Relaxed surfaces of RuSbTe (P21/c)

Miller indices refer to the conventional cell with roughly a = 6.6 Å, b = 6.6 Å, c = 6.7 Å, beta = 114.5°. A slab's termination, or an adsorbate's site, needn't be the most stable one. Unless it was free, the lattice is the bulk crystal's, which may come from another functional.

A (100) slab (8 Ru, 8 Sb and 8 Te atoms), relaxed in r2SCAN+rVV10:
24
Lattice="6.5613 0 0 0 6.7251 0 0 0 24.6593" pbc="T T F"
Te 5.695 3.238 7.246
Te 4.147 6.601 7.246
Ru 6.491 0.852 8.03
Ru 3.351 4.214 8.03
Sb 2.315 1.842 8.349
Sb 0.965 5.205 8.349
Sb 5.593 1.572 10.257
Sb 4.249 4.934 10.257
Ru 3.26 2.584 10.685
Ru 0.021 5.946 10.685
Te 2.428 0.133 11.415
Te 0.852 3.496 11.415
Te 4.133 2.615 13.245
Te 5.709 5.978 13.245
Ru 3.301 0.165 13.975
Ru 6.541 3.527 13.975
Sb 0.968 1.177 14.402
Sb 2.313 4.539 14.402
Sb 4.246 0.906 16.31
Sb 5.596 4.269 16.31
Ru 0.07 1.897 16.629
Ru 3.21 5.26 16.629
Te 2.414 2.873 17.413
Te 0.866 6.236 17.413

A (11-1) slab (12 Ru, 12 Sb and 12 Te atoms), relaxed in r2SCAN+rVV10:
36
Lattice="7.2243 0 0 -3.5225 8.6357 0 0 0 26.9316" pbc="T T F"
Te -1.829 5.195 7.602
Sb 1.944 5.755 7.612
Te 3.556 1.641 8.499
Sb 0.085 1.937 8.54
Ru 0.276 4.418 9.12
Ru 5.669 0.062 9.176
Ru 3.395 4.303 9.237
Ru 1.575 0.009 9.38
Te 0.128 7.042 9.845
Sb 3.664 6.775 10.002
Te 5.513 3.969 10.894
Sb 1.762 3.916 11.176
Sb 5.451 1.116 11.467
Te 1.704 1.057 11.72
Sb 0.097 6.887 12.769
Te 3.545 6.64 12.887
Ru 3.785 0.733 13.398
Ru -1.581 5.043 13.385
Ru 6.962 0.602 13.533
Ru 1.581 4.927 13.546
Te 3.68 3.331 14.044
Sb -0.097 3.084 14.163
Te 1.818 0.277 15.211
Sb 5.295 0.219 15.465
Sb -1.762 6.055 15.755
Te 1.711 6.002 16.038
Sb 3.56 3.195 16.93
Te -0.128 2.928 17.086
Ru 1.947 1.326 17.551
Ru 3.829 5.668 17.695
Ru 5.078 1.273 17.755
Ru -0.276 5.552 17.811
Sb -0.085 8.033 18.391
Te 3.669 8.329 18.433
Sb 5.281 4.216 19.32
Te 1.829 4.776 19.329

A (001) slab (8 Ru, 8 Sb and 8 Te atoms), relaxed in r2SCAN+rVV10:
24
Lattice="6.5613 0 0 0 6.6281 0 0 0 25.1167" pbc="T T F"
Te 0.852 3.372 7.347
Sb 2.272 0.028 7.591
Ru 3.192 2.329 7.973
Ru 0.058 5.655 8.284
Sb 5.573 1.414 8.408
Te 4.147 4.706 8.613
Te 2.403 1.966 10.364
Sb 0.96 5.163 10.564
Ru 6.55 0.917 10.799
Ru 3.269 4.288 11.266
Sb 4.24 0.052 11.512
Te 5.696 3.254 11.764
Te 0.865 0.585 13.353
Sb 2.322 3.788 13.605
Ru 3.292 6.179 13.851
Ru 0.011 2.923 14.317
Sb 5.602 5.305 14.553
Te 4.158 1.874 14.753
Te 2.415 5.761 16.503
Sb 0.988 2.425 16.708
Ru 6.503 4.813 16.833
Ru 3.37 1.511 17.144
Sb 4.29 3.811 17.526
Te 5.71 0.468 17.77

A (011) slab (12 Ru, 12 Sb and 12 Te atoms), relaxed in r2SCAN+rVV10:
36
Lattice="6.6281 0 0 -2.7888 8.9722 0 0 0 27.8077" pbc="T T F"
Te 4.508 1.284 7.301
Sb -1.304 8.907 7.997
Te 0.59 6.812 8.331
Ru 2.817 8.161 8.541
Ru 4.353 3.445 8.647
Sb 0.033 3.027 9.375
Sb 3.751 5.847 9.454
Ru 0.936 0.855 10.346
Ru -0.447 5.361 10.337
Te 3.239 2.187 10.539
Sb 5.152 0.007 10.862
Te -0.838 7.698 11.64
Te 1.9 5.433 11.662
Sb 5.313 4.183 12.48
Te 0.576 1.991 12.818
Ru 2.918 3.301 12.967
Ru 1.509 7.778 12.97
Sb 3.913 7.247 13.795
Sb 3.766 1.101 14.013
Ru 6.17 0.57 14.838
Ru 4.761 5.047 14.841
Te 0.475 6.356 14.99
Sb 2.366 4.165 15.328
Te -0.85 2.915 16.146
Te 1.889 0.65 16.167
Sb 2.527 8.341 16.946
Te 4.439 6.161 17.268
Ru 1.498 2.987 17.471
Ru 0.115 7.493 17.462
Sb 3.928 2.501 18.354
Sb 1.017 5.321 18.433
Ru 3.326 4.903 19.161
Ru 4.861 0.187 19.267
Te 0.461 1.536 19.476
Sb -0.434 8.413 19.811
Te 3.171 7.064 20.507

A (010) slab (8 Ru, 8 Sb and 8 Te atoms), relaxed in r2SCAN+rVV10:
24
Lattice="6.6281 0 0 -2.7888 6.1196 0 0 0 26.1811" pbc="T T F"
Sb -1.271 5.116 7.152
Te 3.173 2.295 7.305
Ru 0.937 1.223 8.306
Ru 3.022 4.827 8.266
Te 0.584 3.842 8.977
Sb 5.132 1.036 9.121
Sb 3.77 4.09 10.502
Te 1.947 0.771 10.596
Ru 4.289 1.769 11.459
Ru -0.471 4.358 11.457
Te 1.862 5.357 12.302
Sb 0.061 2.033 12.409
Sb -1.334 5.093 13.772
Te 3.256 2.297 13.879
Ru 0.923 1.298 14.724
Ru 2.895 4.829 14.723
Te 0.553 3.83 15.585
Sb 5.165 1.03 15.679
Sb 3.738 4.096 17.06
Te 1.979 0.783 17.204
Ru 4.416 1.767 17.915
Ru -0.458 4.282 17.875
Te 1.779 5.355 18.876
Sb 0.123 2.056 19.029

A (21-1) slab (16 Ru, 16 Sb and 16 Te atoms), relaxed in r2SCAN+rVV10:
48
Lattice="9.3956 0 0 1.7357 9.6036 0 0 0 26.9103" pbc="T T F"
Sb 7.919 9.47 7.555
Sb 1.716 0.38 8.181
Ru 4.123 1.322 8.401
Te 6.468 2.739 8.35
Ru 8.602 1.154 8.463
Te 8.439 6.175 8.893
Te 2.961 3.564 9.142
Te 4.628 7.047 9.606
Ru 6.986 8.293 9.725
Ru 2.369 8.404 9.893
Sb 9.676 2.866 10.087
Sb 9.38 9.253 10.224
Sb 4.284 0.823 10.842
Sb 6.368 3.961 10.986
Ru 4.011 4.946 11.218
Ru 8.722 4.952 11.272
Te 1.664 6.267 11.369
Te 1.644 0.107 11.837
Te 7.53 7.184 12.15
Te 7.494 1.087 12.663
Ru 0.446 2.364 12.68
Ru 5.161 2.378 12.692
Sb 2.8 3.412 12.916
Sb 4.876 6.49 13.1
Sb 8.87 4.474 13.811
Sb 1.55 7.552 13.994
Te 4.516 0.273 14.247
Ru 3.904 8.6 14.23
Ru 8.584 8.586 14.218
Te 6.216 3.78 14.76
Te 0.97 1.253 15.073
Te 2.686 4.697 15.541
Ru 5.024 6.012 15.639
Ru 9.735 6.018 15.693
Sb 7.378 7.003 15.925
Sb 7.726 0.537 16.068
Sb 4.366 1.711 16.687
Sb 4.07 8.098 16.824
Ru 1.981 2.56 17.018
Ru 6.76 2.671 17.185
Te 9.118 3.917 17.305
Te 1.389 7.4 17.768
Te 5.307 4.789 18.017
Ru 3.408 0.206 18.447
Ru 7.887 0.038 18.509
Te 7.278 8.225 18.56
Sb 0.898 0.98 18.729
Sb 5.827 1.494 19.355

A (12-1) slab (16 Ru, 16 Sb and 16 Te atoms), relaxed in r2SCAN+rVV10 with the first 14 atoms held:
48
Lattice="7.2243 0 0 0.1792 13.0056 0 0 0 26.3887" pbc="T T F"
Ru 0.268 4.165 11.729
Ru 3.434 3.993 11.828
Sb 5.468 0.299 12.875
Te 1.695 0.144 13.087
Ru 2.119 8.243 13.144
Te 7.248 9.933 13.147
Sb 3.797 10.194 13.116
Te 0.156 6.383 13.241
Ru 5.285 8.073 13.245
Te 5.529 3.166 13.301
Sb 3.607 6.122 13.273
Sb 1.756 3.011 13.514
Ru 3.97 12.323 14.561
Ru 7.135 12.151 14.66
Te 1.925 9.291 7.535
Sb 5.663 11.008 7.995
Ru 4.035 9.216 9.001
Ru 7.062 9.048 9.055
Sb 1.936 5.047 9.917
Te 3.532 1.753 10.191
Te 5.405 4.955 10.192
Ru 5.662 0.022 10.321
Sb 0.058 2.008 10.349
Te 3.786 11.323 10.441
Te 2.001 7.992 10.45
Sb 0.187 11.011 10.54
Ru 1.753 12.992 10.58
Sb 5.444 7.821 10.662
Sb 1.948 8.387 15.716
Sb 7.26 5.331 15.847
Ru 5.644 3.395 15.918
Te 3.568 5.007 15.901
Te 5.417 8.244 15.947
Ru 1.547 3.26 16.049
Te 2.006 11.282 16.11
Sb 7.113 1.261 16.194
Te 3.663 1.549 16.171
Sb 5.471 11.144 16.325
Ru 0.318 7.351 17.426
Ru 3.436 7.16 17.472
Sb 1.753 5.396 18.407
Te 5.539 5.809 18.567
Ru 2.169 11.412 18.635
Sb 3.631 9.329 18.787
Ru 5.231 11.313 18.783
Te 7.123 0.104 18.916
Sb 3.558 0.438 18.922
Te 0.152 9.643 18.895

A (11-2) slab (16 Ru, 16 Sb and 16 Te atoms), relaxed in r2SCAN+rVV10:
48
Lattice="9.3265 0 0 -1.8874 9.5749 0 0 0 27.1501" pbc="T T F"
Sb -0.047 6.67 7.581
Te 4.445 6.842 8.269
Ru 6.921 7.828 8.423
Sb -0.274 9.453 8.491
Ru 2.059 7.926 8.592
Te 8.581 3.065 9.021
Te 5.039 0.641 9.159
Sb 2.932 4.052 9.615
Ru 0.695 5.276 9.72
Ru 5.32 4.979 10.092
Sb 5.797 9.438 10.148
Te 7.608 6.236 10.206
Sb 1.737 7.278 10.974
Ru 4.044 2.274 11.092
Te 1.763 0.842 11.206
Ru 8.638 1.898 11.504
Sb 6.415 3.174 11.568
Te 4.382 6.49 11.971
Te 0.411 4.236 12.198
Sb 7.695 7.615 12.68
Ru 5.46 8.853 12.677
Te 4.907 0.391 12.885
Ru 0.747 8.532 12.981
Sb 3.044 3.488 13.169
Sb 8.359 1.282 13.982
Ru -0.558 5.813 14.169
Te 6.496 4.379 14.265
Ru 4.055 5.492 14.473
Sb 1.821 6.731 14.47
Te 1.665 0.534 14.953
Te 5.133 7.856 15.179
Sb 4.988 1.596 15.582
Ru 2.765 2.872 15.647
Te 0.314 3.928 15.944
Ru 7.359 2.496 16.059
Sb 7.779 7.067 16.176
Te 1.907 8.11 16.944
Sb 3.719 4.907 17.002
Ru 4.196 9.366 17.058
Ru -0.506 9.07 17.43
Sb 8.471 0.718 17.535
Te 6.363 4.129 17.991
Te 2.822 1.706 18.129
Ru 7.456 6.419 18.558
Sb 0.463 4.892 18.659
Ru 2.595 6.517 18.727
Te 5.071 7.503 18.881
Sb 0.237 7.675 19.569

A (11-2) slab (16 Ru, 16 Sb and 16 Te atoms), relaxed in r2SCAN+rVV10:
48
Lattice="9.3265 0 0 -1.8874 9.5749 0 0 0 27.1501" pbc="T T F"
Sb -0.091 6.597 7.573
Te 4.38 6.825 8.234
Ru 6.861 7.741 8.496
Sb -0.35 9.39 8.485
Ru 1.998 7.906 8.589
Te 8.642 3.021 9.016
Te 5.015 0.63 9.141
Sb 2.942 4.058 9.605
Ru 0.707 5.259 9.73
Ru 5.343 5.019 10.056
Sb 5.755 9.419 10.158
Te 7.649 6.207 10.264
Sb 1.741 7.277 10.973
Ru 4.04 2.274 11.075
Te 1.751 0.832 11.192
Ru 8.626 1.883 11.501
Sb 6.413 3.172 11.534
Te 4.389 6.497 11.96
Te 0.418 4.216 12.207
Sb 7.69 7.623 12.706
Ru 5.453 8.856 12.694
Te 4.904 0.4 12.897
Ru 0.744 8.538 12.973
Sb 3.052 3.483 13.162
Sb 8.351 1.287 13.989
Ru -0.555 5.808 14.177
Te 6.498 4.371 14.254
Sb 1.826 6.722 14.444
Ru 4.062 5.489 14.456
Te 1.659 0.554 14.943
Te 5.127 7.848 15.19
Sb 4.99 1.598 15.616
Ru 2.777 2.887 15.649
Te 0.326 3.938 15.958
Ru 7.363 2.497 16.075
Sb 7.775 7.068 16.177
Te 1.867 8.138 16.886
Sb 3.761 4.926 16.992
Ru 4.172 9.326 17.094
Ru -0.518 9.086 17.42
Sb 8.461 0.713 17.545
Te 6.387 4.141 18.009
Te 2.761 1.749 18.134
Ru 7.518 6.439 18.561
Sb 0.539 4.955 18.665
Ru 2.654 6.605 18.654
Te 5.135 7.52 18.916
Sb 0.28 7.748 19.577

A (12-2) slab (20 Ru, 20 Sb and 20 Te atoms), relaxed in r2SCAN+rVV10:
60
Lattice="9.3956 0 0 -0.8789 12.0932 0 0 0 27.4523" pbc="T T F"
Te 2.088 10.036 7.641
Sb 6.178 0.886 7.837
Sb 1.86 1.02 8.675
Ru 4.378 10.658 8.708
Ru -0.043 10.843 8.728
Te 4.264 4.13 8.95
Sb 2.31 7.03 9.448
Te 4.94 8.159 9.373
Ru 8.8 1.356 9.511
Ru 4.256 1.469 9.519
Sb 6.897 11.027 9.503
Te 0.006 3.997 9.712
Te 6.553 2.209 10.648
Ru 2.425 4.844 10.894
Sb 3.42 11.347 10.896
Ru 7.088 4.759 11.013
Te 0.773 10.116 11.008
Sb 8.342 6.966 11.087
Te 2.966 2.347 11.737
Ru 1.285 7.599 11.789
Ru 6.014 7.616 11.82
Sb 0.314 1.132 11.875
Sb 4.753 5.349 11.851
Te 6.642 10.185 12.242
Te 3.642 8.413 12.863
Sb 1.439 5.402 13.18
Sb 6.365 1.179 13.332
Te 8.159 4.232 13.329
Ru -0.424 11.021 13.267
Ru 4.285 10.998 13.293
Te 0.126 8.527 14.123
Sb 1.92 11.58 14.12
Ru 8.709 1.739 14.185
Ru 4 1.761 14.16
Sb 6.846 7.357 14.273
Te 4.643 4.347 14.589
Te 1.643 2.574 15.21
Ru 2.271 5.143 15.632
Sb 3.532 7.41 15.602
Sb 7.972 11.627 15.577
Ru 7 5.16 15.664
Te 5.319 10.412 15.716
Te 7.512 2.643 16.444
Sb -0.056 5.793 16.365
Ru 1.197 8.001 16.439
Sb 4.865 1.412 16.557
Ru 5.86 7.915 16.558
Te 1.732 10.551 16.805
Te 8.279 8.763 17.74
Sb 1.388 1.733 17.95
Ru 4.03 11.291 17.934
Ru -0.515 11.403 17.941
Sb 5.975 5.729 18.004
Te 3.345 4.6 18.079
Te 4.021 8.629 18.503
Ru 8.328 1.916 18.724
Ru 3.907 2.101 18.744
Sb 6.425 11.74 18.777
Sb 2.108 11.873 19.616
Te 6.197 2.724 19.811

A (110) slab (12 Ru, 12 Sb and 12 Te atoms), relaxed in r2SCAN+rVV10:
36
Lattice="6.7251 0 0 2.7486 8.9123 0 0 0 27.9266" pbc="T T F"
Te 8.828 7.294 7.274
Te 5.38 8.533 8.21
Ru 6.885 0.604 8.459
Sb 4.585 1.658 8.621
Ru 2.05 5.151 8.595
Sb 1.182 2.826 9.415
Sb 4.246 5.453 9.623
Sb 7.657 6.424 10.427
Ru 3.57 3.148 10.474
Ru 5.318 7.449 10.731
Te 2.863 8.563 10.812
Te 6.032 3.269 11.609
Te 3.467 0.82 11.82
Te 2.641 4.428 12.707
Ru 6.907 5.553 12.754
Ru 5.928 0.932 12.959
Sb 4.573 6.577 13.075
Sb 1.549 1.328 13.944
Sb 7.924 7.584 13.983
Sb 4.901 2.335 14.852
Ru 3.545 7.98 14.968
Ru 2.566 3.359 15.173
Te 6.832 4.484 15.22
Te 6.007 8.092 16.106
Te 3.442 5.643 16.318
Te 6.61 0.35 17.115
Ru 4.155 1.463 17.195
Sb 1.816 2.489 17.499
Ru 5.904 5.765 17.452
Sb 5.227 3.46 18.303
Sb 8.292 6.087 18.512
Ru 7.424 3.761 19.332
Sb 4.889 7.254 19.306
Ru 2.588 8.308 19.468
Te 4.094 0.38 19.717
Te 0.645 1.619 20.652

A (13-1) slab (24 Ru, 24 Sb and 24 Te atoms), relaxed in r2SCAN+rVV10 with the first 33 atoms held:
72
Lattice="7.2243 0 0 -3.3433 18.0767 0 0 0 28.4359" pbc="T T F"
Ru 0.268 3.899 11.492
Ru -1.404 12.937 11.491
Ru 3.434 3.714 11.563
Ru 1.762 12.753 11.564
Te 3.725 14.605 11.759
Sb 0.274 14.868 11.769
Sb 2.125 17.979 12.019
Te -1.648 17.792 12.204
Te 5.529 2.667 12.889
Sb 1.756 2.48 13.074
Sb 3.607 5.59 13.324
Te 0.156 5.853 13.334
Ru 2.119 7.705 13.529
Ru 0.447 16.744 13.53
Ru 5.285 7.521 13.602
Ru 3.613 16.559 13.601
Te 0.024 9.374 13.797
Sb 3.797 9.637 13.807
Sb -1.577 12.747 14.057
Te 1.875 12.56 14.242
Te -1.516 15.512 14.927
Sb 1.935 15.325 15.112
Sb 7.129 0.358 15.362
Te 3.678 0.621 15.372
Ru 1.583 2.29 15.64
Ru 5.642 2.474 15.567
Ru -0.089 11.328 15.639
Ru 3.97 11.512 15.568
Te 3.546 4.142 15.835
Sb 0.095 4.405 15.845
Sb 1.946 7.515 16.095
Te 5.397 7.328 16.28
Te 2.006 10.28 16.965
Sb 3.662 3.285 7.12
Te 0.103 3.623 7.157
Ru 2.169 5.374 7.554
Ru 5.237 5.255 7.68
Te 0.028 7.049 7.695
Sb 3.769 7.33 7.864
Te 1.86 10.792 8.622
Sb -1.582 11.147 8.82
Sb 3.848 16.016 9.216
Te 0.286 16.404 9.232
Ru -0.141 9.08 9.507
Ru 3.962 9.27 9.489
Ru 5.697 0.048 9.567
Te 3.566 1.756 9.648
Sb 0.086 2.059 9.682
Ru -1.806 18.002 9.675
Sb 1.932 5.155 10.01
Te 5.397 4.992 10.2
Te 1.981 7.966 10.831
Sb 5.453 7.782 11.034
Sb 0.123 10.84 11.378
Te 3.83 11.15 11.369
Sb -1.756 10.131 17.273
Sb 0.12 13.23 17.347
Ru -1.396 15.27 17.425
Te 3.87 13.458 17.535
Ru 3.382 5.98 17.574
Ru 0.319 6.157 17.561
Ru 1.741 15.189 17.67
Te 3.792 16.893 17.825
Sb 0.175 17.214 17.782
Sb 5.474 2.317 18.179
Te 1.697 2.079 18.353
Te 5.482 5.148 18.997
Sb 1.8 4.862 19.268
Ru 6.891 0.67 19.58
Ru 3.858 0.842 19.558
Sb 1.922 16.822 20.311
Te 1.774 0.298 21.02

A (22-1) slab (20 Ru, 20 Sb and 20 Te atoms), relaxed in r2SCAN+rVV10:
60
Lattice="9.3265 0 0 0.7466 12.2615 0 0 0 26.9356" pbc="T T F"
Te 5.712 8.322 7.274
Te 8.625 5.433 7.642
Ru 3.605 7.416 8.319
Ru 8.04 7.942 8.336
Sb 4.512 5.117 8.538
Sb 7.457 1.905 8.789
Sb 1.163 7.449 9.19
Sb 8.343 10.315 9.338
Te 2.845 2.372 9.429
Ru 6.813 4.398 9.444
Ru 2.07 5.015 9.441
Te 5.749 11.587 9.483
Te 7.051 6.903 10.433
Ru 5.418 1.8 10.497
Te 9.224 3.932 10.485
Sb 4.447 8.214 10.522
Ru 0.577 1.374 10.609
Sb 2.469 11.371 10.816
Sb 7.574 0.976 11.671
Sb 5.667 4.027 11.746
Ru 4.683 10.484 11.724
Ru 9.417 10.925 11.673
Te 3.036 5.311 11.841
Te 0.949 8.397 11.907
Te 7.153 9.86 12.61
Te 4.331 0.707 12.71
Sb 1.693 1.927 12.843
Ru 8.011 7.323 12.896
Ru 3.377 7.799 12.864
Sb 9.072 5.002 13.141
Sb 5.617 6.978 13.794
Ru 6.678 4.657 14.039
Ru 1.986 4.181 14.071
Sb 3.67 10.053 14.092
Te 1.032 11.273 14.225
Te 7.536 2.121 14.325
Te 4.413 3.584 15.028
Te 2.327 6.669 15.095
Ru 0.68 1.496 15.211
Sb 9.022 7.954 15.19
Ru 5.272 1.055 15.262
Sb 7.115 11.005 15.265
Sb 2.894 0.609 16.12
Ru 4.786 10.606 16.327
Sb 0.916 3.766 16.413
Ru 9.271 10.18 16.438
Te 7.638 5.077 16.502
Te 5.465 8.049 16.451
Te 8.94 0.393 17.453
Ru 3.293 6.966 17.494
Ru 7.876 7.582 17.491
Te 2.518 9.608 17.506
Sb 6.346 1.666 17.597
Sb 4.2 4.532 17.745
Sb 7.232 10.075 18.147
Sb 0.85 6.864 18.397
Ru 6.649 4.038 18.599
Ru 1.757 4.564 18.616
Te 6.064 6.547 19.294
Te 8.977 3.659 19.662
